Relaxed surfaces of SrBa2SiO5 (I4/mcm)

Miller indices refer to the conventional cell with roughly a = 7.2 Å, c = 10.9 Å. A slab's termination, or an adsorbate's site, needn't be the most stable one. Unless it was free, the lattice is the bulk crystal's, which may come from another functional.

A (112) slab (12 Ba, 30 O, 6 Si and 6 Sr atoms), relaxed in r2SCAN with the first 22 atoms held:
54
Lattice="7.5545 0 0 0 10.1857 0 0 0 27.0846" pbc="T T F"
Sr 2.061 0 11.662
Ba 5.838 0.702 11.662
Ba 5.838 4.391 11.662
Sr 2.061 5.093 11.662
O 0.527 2.546 11.915
O 7.188 6.314 12.894
O 7.188 8.964 12.894
Ba 4.594 7.639 13.024
O 1.947 7.639 13.212
O 4.121 0 13.542
Si 0.344 2.546 13.542
O 4.121 5.093 13.542
Si 0.344 7.639 13.542
O 6.295 2.546 13.873
Ba 3.648 2.546 14.061
O 1.054 1.221 14.191
O 1.054 3.871 14.191
O 0.161 7.639 15.169
Sr 6.182 0 15.423
Sr 6.182 5.093 15.423
Ba 2.405 5.795 15.423
Ba 2.405 9.484 15.423
Ba 2.119 9.509 8.089
O 4.106 7.517 8.342
Sr 4.807 5.147 8.524
O 2.877 1.477 8.797
Ba 0.408 2.693 9.217
O 5.227 2.78 9.364
O 6.996 5.223 9.512
O 2.848 3.971 9.572
Si 3.65 2.542 9.748
O 0.371 10.181 9.69
Si 3.645 7.609 9.904
O 2.021 7.655 10.019
Ba 7.029 7.714 10.159
O 4.233 8.956 10.621
O 4.251 6.301 10.684
O 3.598 2.132 11.334
O 4.644 8.054 15.751
O 3.991 3.885 16.401
O 4.009 1.229 16.463
Ba 1.214 2.472 16.926
O 6.221 2.531 17.065
Si 4.598 2.577 17.181
Si 4.592 7.643 17.337
O 0.317 0.005 17.394
O 5.395 6.215 17.513
O 1.247 4.962 17.573
O 3.016 7.406 17.721
Ba 0.28 7.493 17.868
O 5.366 8.709 18.287
Sr 3.436 5.039 18.561
O 4.137 2.669 18.743
Ba 6.123 0.677 18.996

A (112) slab (12 Ba, 30 O, 6 Si and 6 Sr atoms), relaxed in r2SCAN with the first 18 atoms held:
54
Lattice="7.5545 0 0 0 10.1857 0 0 0 26.106" pbc="T T F"
O 3.594 2.546 11.662
Sr 2.061 0 11.915
Ba 5.838 0.702 11.915
Ba 5.838 4.391 11.915
Sr 2.061 5.093 11.915
O 0.527 2.546 12.169
O 7.188 6.314 13.148
O 7.188 8.964 13.148
Ba 4.594 7.639 13.278
O 1.947 7.639 13.466
O 4.121 0 13.796
Si 0.344 2.546 13.796
O 4.121 5.093 13.796
Si 0.344 7.639 13.796
O 6.295 2.546 14.127
Ba 3.648 2.546 14.315
O 1.054 1.221 14.444
O 1.054 3.871 14.444
O 7.148 7.639 8.009
Ba 1.657 5.813 8.155
Ba 1.657 9.465 8.155
O 3.883 7.639 8.26
Sr 5.609 5.663 8.363
Sr 5.609 9.616 8.363
O 2.832 1.206 9.464
O 2.832 3.887 9.464
Ba 0.403 2.546 9.588
O 5.235 2.546 9.563
O 7.504 5.143 9.759
O 7.504 10.135 9.759
Si 3.774 7.639 9.918
Si 3.65 2.546 10.005
O 2.177 7.639 10.232
O 4.542 6.322 10.475
O 4.542 8.957 10.475
Ba 7.169 7.639 10.749
O 0.192 7.639 15.414
O 4.658 7.639 15.736
Sr 6.377 5.212 15.93
Ba 2.516 5.797 15.854
Ba 2.516 9.482 15.854
Sr 6.377 10.066 15.93
O 3.991 1.246 16.847
O 3.991 3.847 16.847
Si 4.793 2.546 17.198
O 0.746 0.02 17.387
O 6.326 2.546 17.407
O 0.746 5.073 17.387
Si 4.687 7.639 17.428
Ba 1.256 2.546 17.629
O 3.084 7.639 17.769
O 5.546 6.341 17.862
O 5.546 8.938 17.862
Ba 0.312 7.639 18.331

A (101) slab (16 Ba, 40 O, 8 Si and 8 Sr atoms), relaxed in r2SCAN with the first 30 atoms held:
72
Lattice="7.5545 0 0 -0.6878 12.6627 0 0 0 27.9029" pbc="T T F"
Ba 4.594 4.218 12.022
Ba 0.473 10.549 12.022
O 1.947 4.106 12.173
O 5.381 10.438 12.173
Sr 6.182 0.744 12.439
Si 0.344 3.91 12.439
Sr 2.061 7.076 12.439
Si 3.777 10.241 12.439
O 7.188 5.361 12.704
O 3.067 11.692 12.704
Ba 2.405 1.309 12.856
Ba 5.838 7.64 12.856
O 0.161 2.944 13.747
O 3.594 9.275 13.747
O 4.121 5.958 13.951
O 0 12.29 13.951
O 4.648 2.642 14.156
O 0.527 8.973 14.156
Ba 2.405 4.276 15.047
Ba 5.838 10.608 15.047
O 5.175 0.224 15.198
O 1.054 6.556 15.198
Si 4.465 1.675 15.464
Sr 6.182 4.841 15.464
Si 0.344 8.007 15.464
Sr 2.061 11.172 15.464
O 2.862 1.479 15.73
O 6.295 7.81 15.73
Ba 0.215 1.367 15.881
Ba 3.648 7.699 15.881
O 3.618 10.489 8.284
Ba 2.042 8.846 8.648
O 0.716 1.335 8.687
O 4.441 7.385 8.66
Ba 5.806 2.468 8.956
O 4.449 4.707 9.232
O 0.09 11.229 9.233
O 2.105 6.003 9.31
Si 3.744 6.179 9.496
Sr 5.445 9.744 9.513
Si 0.253 0.071 9.624
Sr 2.045 3.228 9.746
Ba 7.002 6.131 9.657
Ba 2.788 12.224 9.691
O 6.174 0.077 9.851
O 3.916 2.001 10.607
O -0.134 8.147 10.731
O 0.886 0.382 11.112
O 7.218 3.317 11.051
O 4.057 6.537 11.078
O 3.034 9.57 11.14
O 3.923 5.203 16.791
O 1.087 8.678 16.763
O 0.064 11.711 16.825
O 5.146 2.268 16.851
O 4.255 10.101 17.172
O 0.893 3.585 17.296
O 6.19 5.508 18.052
Sr 2.764 2.357 18.156
Ba 1.333 6.024 18.212
Ba 4.674 12.117 18.246
Si 4.556 5.515 18.279
Sr 6.231 8.504 18.39
Si 0.377 12.069 18.407
O 2.016 12.245 18.593
O 0.36 0.879 18.671
O 4.031 7.019 18.67
Ba 6.557 3.117 18.947
O 4.093 4.25 19.216
O -0.32 10.864 19.243
Ba 2.079 9.402 19.255
O 0.503 7.759 19.619

A (211) slab (16 Ba, 40 O, 8 Si and 8 Sr atoms), relaxed in r2SCAN with the first 27 atoms held:
72
Lattice="7.5545 0 0 -2.7455 12.3806 0 0 0 28.5135" pbc="T T F"
O -0.366 2.335 12.009
O -0.572 11.634 12.072
Ba 4.336 11.806 12.149
Ba 2.405 4.854 12.576
O 0.688 6.857 12.709
Ba -1.029 8.86 12.843
Ba 4.594 1.908 13.27
O 1.947 2.08 13.347
O 1.742 11.379 13.41
Si 0.344 2.381 13.483
Sr 2.748 8.571 13.483
O 5.175 6.946 14.089
O 0.161 3.864 14.152
O 4.809 10.286 14.257
O 7.188 1.245 14.424
O 4.648 4.327 14.361
Si 4.465 5.81 15.03
Sr -0.685 12 15.03
O 0.322 9.192 15.103
O 2.862 6.111 15.166
Ba 0.215 6.282 15.244
Ba 3.092 11.711 15.67
O 4.121 1.334 15.804
Ba 2.405 3.337 15.938
Ba 5.282 8.766 16.364
O 2.635 8.937 16.442
O 5.175 5.855 16.505
O 1.442 5.295 8.24
O 6.456 4.289 8.732
O 0.989 2.661 8.937
Ba 3.969 5.032 8.875
Si 0.519 4.229 9.032
O 3.439 7.989 9.094
Ba -0.942 10.661 9.338
Sr 2.835 10.295 9.517
O 4.623 11.797 9.505
Ba 6.068 1.904 9.638
O -1.496 8.275 9.831
Ba 0.914 7.186 10.043
Si 4.523 7.937 10.324
O 0.699 4.694 10.634
Sr 2.126 1.818 10.811
O 4.008 3.274 10.847
O 1.676 12.314 10.825
O 4.428 6.487 11.058
O 1.126 9.802 11.233
O 4.107 9.186 11.327
Si 1.014 11.285 11.951
Sr 6.261 5.035 12.242
Si 1.062 9.319 16.569
Sr 6.01 2.905 16.893
O 0.802 10.852 17.017
O -2.078 11.488 16.973
O 0.931 1.769 17.417
O 0.89 5.066 17.569
O 0.341 8.229 17.565
O 3.852 3.402 17.926
Sr 2.739 6.648 17.865
Si 0.354 0.349 18.004
O 6.285 0.507 18.115
Ba 3.767 0.733 18.816
O 4.992 8.601 18.883
Ba -1.252 6.388 18.983
Sr -0.534 10.173 19.073
O 5.97 3.783 19.378
Si 4.318 3.897 19.443
O -1.699 12.377 19.431
Ba 1.088 3.339 19.542
O 3.893 5.467 19.595
Ba 3.654 10.539 20.039
O 1.41 10.862 20.093
O 3.517 2.889 20.416

A (111) slab (20 Ba, 50 O, 10 Si and 10 Sr atoms), relaxed in r2SCAN with the first 40 atoms held:
90
Lattice="10.1857 0 0 -5.0928 12.2666 0 0 0 28.9954" pbc="T T F"
O 0 5.076 12.181
O 5.093 5.076 12.181
Ba 0.702 11.209 12.181
Ba 4.391 11.209 12.181
O 2.546 2.906 12.533
O 2.546 8.996 12.627
Ba 7.639 4.785 12.82
O 1.221 0.606 12.94
O 3.871 0.606 12.94
Si 2.546 1.481 13.339
Si 7.639 1.481 13.339
Sr 0 7.614 13.339
Sr 5.093 7.614 13.339
O 6.314 2.356 13.739
O 8.964 2.356 13.739
Ba -2.546 10.444 13.859
O 7.639 0.056 14.146
O 2.546 6.232 14.051
Ba 0.702 4.019 14.498
Ba 4.391 4.019 14.498
O 0 10.152 14.498
O 5.093 10.152 14.498
O -2.546 7.982 14.85
O 2.546 1.805 14.944
Ba 2.546 9.861 15.136
O -1.221 5.682 15.257
O 6.314 5.682 15.257
Sr 0 0.424 15.656
Sr 5.093 0.424 15.656
Si -2.546 6.557 15.656
Si 2.546 6.557 15.656
O 1.221 7.432 16.055
O 3.871 7.432 16.055
Ba 7.639 3.253 16.176
O -2.546 11.308 16.368
O 2.546 5.132 16.462
O 0 2.962 16.814
O 5.093 2.962 16.814
Ba -0.702 9.095 16.814
Ba 5.795 9.095 16.814
O 7.519 5.067 8.186
O 6.705 2.4 8.712
Ba 8.055 0.311 9.018
Si 7.669 3.675 9.004
O -0.937 3.277 9.197
Sr 0.121 9.652 9.344
O -2.104 8.524 9.456
Ba -0.668 5.967 9.804
Ba 5.9 6.361 9.775
O -0.136 11.94 9.864
O 0.081 0.353 10.101
O 2.485 10.007 10.185
Ba -2.683 11.887 10.348
O 7.174 4.141 10.525
O 1.275 7.686 10.596
O 3.924 7.674 10.854
Sr 5.535 2.351 10.996
Si 2.595 8.593 11.025
Si -2.373 8.658 11.061
Sr -0.123 2.418 11.319
O -3.647 9.584 11.491
Ba 2.627 5.396 11.585
O 7.651 1.167 11.723
O -2.543 7.147 11.665
O -1.031 9.362 11.687
O 7.636 0.89 17.33
O -2.558 6.871 17.272
O 1.031 10.943 17.309
Ba 2.466 2.642 17.41
O 3.647 10.72 17.505
Sr 5.215 5.62 17.676
Si 2.373 11.646 17.935
Sr -0.442 5.687 17.999
Si -2.595 11.711 17.97
O 1.169 0.364 18.142
O 3.818 0.352 18.399
O 8.105 3.897 18.471
Ba 2.683 8.418 18.648
O -2.485 10.298 18.81
O 5.012 7.685 18.894
O 0.136 8.364 19.132
Ba 9.378 1.677 19.221
Ba 5.761 2.07 19.191
O 2.104 11.781 19.539
Sr -0.121 10.652 19.651
O 6.03 4.76 19.798
Si 7.61 4.362 19.991
Ba -2.962 7.727 19.978
O -1.612 5.637 20.284
O 7.76 2.971 20.81
